Relaxed structures: I4/mmm Ba2ZrO4(001) on Fdd2 Sr3P4(010)

7 cells of Ba2ZrO4(001) on 3 of Sr3P4(010), with [1-10] along [001]; the film is strained by +3.4% and −1.3% in the plane and −0.4% along its normal. The learned potential PET-MAD placed the film on the substrate, for up to three pairs of terminations. DFT then relaxed up to 6 Å on each side of the interface, with the rest of the substrate held and the rest of the film rigid, and the same atoms of each slab alone.

The interface (42 Ba, 84 O, 72 P, 54 Sr and 21 Zr atoms), relaxed in r2SCAN+rVV10:
273
Lattice="5.837 0 0 -2.9185 21.4067 0 0 0 57.6" pbc="T T F"
Sr 5.723 0.204 6.615
P 2.808 1.28 6.593
Sr 2.804 7.34 6.615
P -0.11 8.416 6.593
Sr -0.114 14.475 6.615
P 2.808 15.552 6.593
P 1.488 4.746 7.806
P -1.431 11.881 7.806
P 1.488 19.017 7.806
P 1.476 2.476 7.905
P 4.395 9.612 7.905
P 1.476 16.747 7.905
Sr 4.351 3.476 8.093
Sr 1.432 10.611 8.093
Sr -1.486 17.747 8.093
P 2.854 5.839 9.243
P -0.064 12.974 9.243
P 2.854 20.11 9.243
Sr -0.032 7.068 9.353
Sr 2.886 14.204 9.353
Sr -0.032 21.339 9.353
Sr 1.475 3.547 10.837
Sr -1.443 10.682 10.837
Sr 1.475 17.818 10.837
P 4.332 2.248 10.941
P 1.413 9.384 10.941
P -1.505 16.52 10.941
Sr 5.815 0 12.274
P 2.909 1.151 12.254
P -0.009 5.984 12.293
Sr 2.897 7.136 12.274
P -0.009 8.287 12.254
P 2.909 13.12 12.293
Sr -0.022 14.271 12.274
P 2.909 15.422 12.254
P -0.009 20.256 12.293
P 1.404 4.876 13.61
P -1.515 12.012 13.61
P 1.404 19.147 13.61
Sr 4.386 3.6 13.692
Sr 1.467 10.736 13.692
Sr -1.451 17.872 13.692
Sr 2.927 0.033 15.194
Sr 0.008 7.168 15.194
Sr 2.927 14.304 15.194
P -0.055 1.308 15.276
P 2.863 8.444 15.276
P -0.055 15.58 15.276
P 4.368 2.417 16.593
Sr 1.438 3.568 16.613
P 4.368 4.719 16.632
P 1.45 9.552 16.593
Sr 4.356 10.703 16.613
P 1.45 11.854 16.632
P -1.469 16.688 16.593
Sr 1.438 17.839 16.613
P -1.469 18.99 16.632
P -0.055 5.827 17.949
P 2.863 12.963 17.949
P -0.055 20.098 17.949
Sr 2.926 7.103 18.031
Sr 0.008 14.239 18.031
Sr -2.911 21.374 18.031
Sr 4.386 3.535 19.533
Sr 1.467 10.671 19.533
Sr -1.451 17.806 19.533
P 1.404 2.259 19.615
P 4.322 9.395 19.615
P 1.404 16.53 19.615
P -0.009 1.151 20.932
P 2.909 8.287 20.932
P -0.009 15.422 20.932
Sr 2.897 0 20.951
P 2.909 5.984 20.971
Sr -0.022 7.136 20.951
P -0.009 13.12 20.971
Sr 2.897 14.271 20.951
P 2.909 20.256 20.971
P 4.322 4.876 22.288
P 1.404 12.012 22.288
P -1.515 19.147 22.288
Sr 1.467 3.6 22.37
Sr -1.451 10.736 22.37
Sr 1.467 17.872 22.37
Sr 0.008 0.033 23.872
Sr 2.927 7.168 23.872
Sr 0.008 14.304 23.872
P 2.863 1.308 23.954
P -0.055 8.444 23.954
P 2.863 15.58 23.954
P 1.45 2.417 25.271
Sr 4.356 3.568 25.29
P 1.45 4.719 25.31
P 4.368 9.552 25.271
Sr 1.438 10.703 25.29
P -1.469 11.854 25.31
P 1.45 16.688 25.271
Sr -1.481 17.839 25.29
P 1.45 18.99 25.31
P 2.86 5.813 26.604
P -0.032 12.966 26.612
P 2.89 20.105 26.608
Sr 2.947 0.002 26.712
Sr -0.003 7.142 26.695
Sr 3.002 14.272 26.799
Sr 1.31 3.564 28.201
Sr 4.378 10.651 28.197
Sr 1.592 17.736 28.215
P 1.352 9.408 28.319
P 4.206 2.395 28.359
P -1.37 16.489 28.405
Sr 2.759 7.03 29.357
Sr 5.814 0.075 29.458
P -0.203 6.096 29.588
Sr 0.107 14.069 29.568
P 0.042 20.395 29.6
P 2.864 1.22 29.727
P -0.071 8.345 29.77
P 3.019 13.139 29.79
P 3.147 15.438 29.933
P 1.554 19.249 30.759
P 1.109 4.973 30.932
P -1.399 11.857 30.933
Sr 3.78 3.792 31.112
Sr 1.726 10.598 31.123
Sr -1.297 18.224 31.098
O 2.287 9.676 33.328
Ba 2.583 13.401 33.449
Ba 2.619 0.785 33.453
O 5.33 1.099 33.511
O 2.887 3.592 33.455
Ba -0.629 9.712 33.539
O -0.75 18.772 33.459
Ba 2.434 6.903 33.583
O -0.63 7.054 33.571
O -0.13 13.455 33.569
O 2.472 16.104 33.665
Ba -0.208 3.775 33.764
Ba -0.386 16.01 33.783
Ba 2.378 18.962 33.771
O 3.884 11.513 35.274
O 1.1 5.362 35.441
O -1.902 20.648 35.429
O 0.995 20.652 35.383
Zr 5.438 0.771 35.53
Zr 2.426 9.976 35.495
O 0.945 11.41 35.461
Zr -0.413 12.98 35.507
O 1.108 2.295 35.59
Zr 2.609 3.798 35.6
O 3.999 5.334 35.597
Zr -0.437 6.899 35.571
O 1.038 8.393 35.621
O 3.937 8.472 35.628
O -1.892 14.541 35.636
Zr -0.496 19.111 35.577
Zr 2.484 16.054 35.725
O 0.985 17.604 35.67
O 4.017 2.307 35.801
O 1.032 14.555 35.806
O -1.915 17.599 35.789
Ba 2.5 0.719 37.53
Ba 2.494 6.87 37.528
Ba -0.461 10 37.516
Ba 2.494 12.943 37.53
Ba -0.354 3.888 37.57
O 2.485 10.106 37.598
Ba -0.442 16.022 37.596
Ba 2.46 19.183 37.58
O 5.461 0.601 37.666
O 2.461 3.95 37.683
O -0.422 6.801 37.706
O -0.485 12.842 37.661
O -0.441 19.313 37.662
O 2.497 16.091 37.809
O 2.49 0.773 40.152
O -0.428 3.831 40.152
O 2.49 6.889 40.152
O -0.429 9.948 40.152
O 2.49 13.006 40.152
O -0.428 16.064 40.152
O 2.49 19.122 40.152
Ba 5.409 0.776 40.296
Ba 2.49 3.835 40.296
Ba -0.428 6.893 40.296
Ba 2.49 9.951 40.296
Ba -0.428 13.009 40.296
Ba 2.49 16.067 40.296
Ba -0.428 19.125 40.296
Zr 2.49 0.775 42.265
O 1.029 2.302 42.264
O 3.948 2.305 42.265
Zr -0.428 3.833 42.265
O 1.03 5.363 42.265
O 3.947 5.36 42.264
Zr 2.49 6.891 42.265
O 1.029 8.418 42.264
O 3.948 8.421 42.265
Zr -0.428 9.95 42.265
O 1.03 11.48 42.265
O 3.947 11.476 42.264
Zr 2.49 13.008 42.265
O -1.889 14.538 42.265
O 1.029 14.535 42.264
Zr -0.428 16.066 42.265
O -1.89 17.593 42.264
O 1.03 17.596 42.265
Zr 2.49 19.124 42.265
O -1.889 20.654 42.265
O 1.029 20.651 42.264
Ba 5.409 0.777 44.233
Ba 2.49 3.835 44.233
Ba -0.428 6.893 44.233
Ba 2.49 9.951 44.233
Ba -0.428 13.009 44.233
Ba 2.49 16.067 44.233
Ba -0.428 19.125 44.233
O 2.49 0.776 44.377
O -0.428 3.834 44.377
O 2.49 6.892 44.377
O -0.428 9.95 44.377
O 2.491 13.008 44.377
O -0.428 16.066 44.377
O 2.491 19.125 44.377
O 5.403 0.777 46.818
O 2.485 3.835 46.818
O -0.434 6.894 46.818
O 2.485 9.952 46.818
O -0.434 13.01 46.818
O 2.485 16.068 46.818
O -0.434 19.126 46.818
Ba 2.49 0.778 46.969
Ba -0.428 3.836 46.969
Ba 2.49 6.894 46.969
Ba -0.428 9.952 46.969
Ba 2.49 13.01 46.969
Ba -0.428 16.068 46.969
Ba 2.49 19.126 46.969
Zr 5.409 0.778 48.961
O 1.028 2.305 48.957
O 3.944 2.303 48.954
Zr 2.49 3.836 48.961
O 1.026 5.361 48.954
O 3.947 5.363 48.957
Zr -0.428 6.894 48.961
O 1.028 8.421 48.957
O 3.944 8.419 48.954
Zr 2.49 9.952 48.961
O 1.026 11.477 48.954
O 3.947 11.479 48.957
Zr -0.428 13.01 48.961
O -1.893 14.535 48.954
O 1.028 14.537 48.957
Zr 2.49 16.068 48.961
O -1.89 17.596 48.957
O 1.026 17.593 48.954
Zr -0.428 19.126 48.961
O -1.893 20.651 48.954
O 1.028 20.654 48.957
Ba 2.496 0.781 50.883
Ba -0.422 3.839 50.883
Ba 2.496 6.897 50.883
Ba -0.422 9.955 50.883
Ba 2.496 13.013 50.883
Ba -0.422 16.071 50.883
Ba 2.496 19.129 50.883
O 5.399 0.772 51.015
O 2.481 3.83 51.015
O -0.438 6.888 51.015
O 2.481 9.946 51.015
O -0.438 13.005 51.015
O 2.481 16.063 51.015
O -0.438 19.121 51.015

The strained slab of I4/mmm Ba2ZrO4(001) alone (42 Ba, 84 O and 21 Zr atoms), relaxed in r2SCAN+rVV10:
147
Lattice="5.837 0 0 -2.9185 21.4067 0 0 0 30.72" pbc="T T F"
O 5.366 1.053 6.632
O 2.529 3.568 6.635
O -0.458 7.165 6.635
O 2.497 9.672 6.63
O -0.371 13.266 6.606
O -0.452 18.893 6.601
Ba 2.511 0.901 6.732
Ba -0.447 3.714 6.744
Ba 2.503 7.018 6.744
Ba -0.433 9.828 6.732
Ba 2.458 13.19 6.747
O 2.478 16.058 6.669
Ba 2.505 18.965 6.749
Ba -0.426 16.071 6.759
O 1.03 5.366 8.545
O 1.029 11.485 8.55
O 3.943 11.495 8.533
O 1.035 20.646 8.55
O -1.889 20.655 8.543
O 3.948 5.367 8.57
Zr -0.433 13.01 8.636
Zr -0.427 19.131 8.632
Zr 5.409 0.772 8.674
Zr 2.488 3.84 8.678
Zr -0.427 6.894 8.678
Zr 2.489 9.963 8.669
O -1.895 14.541 8.734
O -1.901 17.602 8.734
O 1.036 17.6 8.731
O 1.029 2.305 8.785
O 3.944 2.302 8.816
O 1.031 8.427 8.795
O 3.953 8.433 8.808
O 1.04 14.54 8.76
Zr 2.489 16.07 8.753
Ba 2.489 0.716 10.658
Ba -0.427 3.89 10.664
Ba 2.489 6.845 10.664
Ba -0.429 10.019 10.658
Ba 2.487 12.97 10.665
Ba -0.431 16.078 10.671
Ba 2.492 19.164 10.665
O 5.412 0.609 10.796
O 2.475 4.001 10.799
O -0.421 6.73 10.799
O 2.492 10.128 10.793
O -0.432 12.9 10.777
O 2.497 16.085 10.85
O -0.437 19.224 10.776
O 2.49 0.778 13.258
O -0.429 3.836 13.258
O 2.49 6.894 13.258
O -0.429 9.952 13.258
O 2.49 13.01 13.258
O -0.429 16.068 13.258
O 2.49 19.127 13.258
Ba 5.409 0.781 13.401
Ba 2.49 3.839 13.401
Ba -0.428 6.897 13.401
Ba 2.49 9.955 13.401
Ba -0.428 13.014 13.401
Ba 2.49 16.072 13.401
Ba -0.428 19.13 13.401
Zr 2.49 0.78 15.37
O 1.029 2.307 15.369
O 3.948 2.31 15.37
Zr -0.429 3.838 15.37
O 1.03 5.368 15.37
O 3.947 5.365 15.369
Zr 2.49 6.896 15.37
O 1.029 8.423 15.369
O 3.948 8.426 15.37
Zr -0.429 9.954 15.37
O 1.03 11.484 15.37
O 3.947 11.481 15.369
Zr 2.49 13.012 15.37
O -1.889 14.542 15.37
O 1.029 14.539 15.369
Zr -0.429 16.07 15.37
O -1.89 17.597 15.369
O 1.03 17.6 15.37
Zr 2.49 19.128 15.37
O -1.889 20.659 15.37
O 1.029 20.655 15.369
Ba 5.409 0.781 17.338
Ba 2.49 3.839 17.338
Ba -0.428 6.897 17.338
Ba 2.49 9.955 17.338
Ba -0.428 13.014 17.338
Ba 2.49 16.072 17.338
Ba -0.428 19.13 17.338
O 2.49 0.78 17.482
O -0.428 3.839 17.482
O 2.49 6.897 17.482
O -0.428 9.955 17.482
O 2.49 13.013 17.482
O -0.428 16.071 17.482
O 2.49 19.129 17.482
O 5.403 0.782 19.923
O 2.485 3.84 19.923
O -0.434 6.898 19.923
O 2.485 9.956 19.923
O -0.434 13.014 19.923
O 2.485 16.072 19.923
O -0.434 19.131 19.923
Ba 2.49 0.782 20.074
Ba -0.428 3.841 20.074
Ba 2.49 6.899 20.074
Ba -0.428 9.957 20.074
Ba 2.49 13.015 20.074
Ba -0.428 16.073 20.074
Ba 2.49 19.131 20.074
Zr 5.409 0.782 22.066
O 1.028 2.31 22.062
O 3.944 2.307 22.059
Zr 2.49 3.841 22.066
O 1.026 5.365 22.059
O 3.947 5.368 22.062
Zr -0.428 6.899 22.066
O 1.028 8.426 22.062
O 3.944 8.424 22.059
Zr 2.49 9.957 22.066
O 1.026 11.482 22.059
O 3.947 11.484 22.062
Zr -0.428 13.015 22.066
O -1.893 14.54 22.059
O 1.028 14.542 22.062
Zr 2.49 16.073 22.066
O -1.891 17.6 22.062
O 1.026 17.598 22.059
Zr -0.428 19.131 22.066
O -1.893 20.656 22.059
O 1.028 20.658 22.062
Ba 2.496 0.785 23.988
Ba -0.422 3.843 23.988
Ba 2.496 6.901 23.988
Ba -0.422 9.96 23.988
Ba 2.496 13.018 23.988
Ba -0.422 16.076 23.988
Ba 2.496 19.134 23.988
O 5.399 0.777 24.12
O 2.481 3.835 24.12
O -0.438 6.893 24.12
O 2.481 9.951 24.12
O -0.438 13.009 24.12
O 2.481 16.067 24.12
O -0.438 19.125 24.12
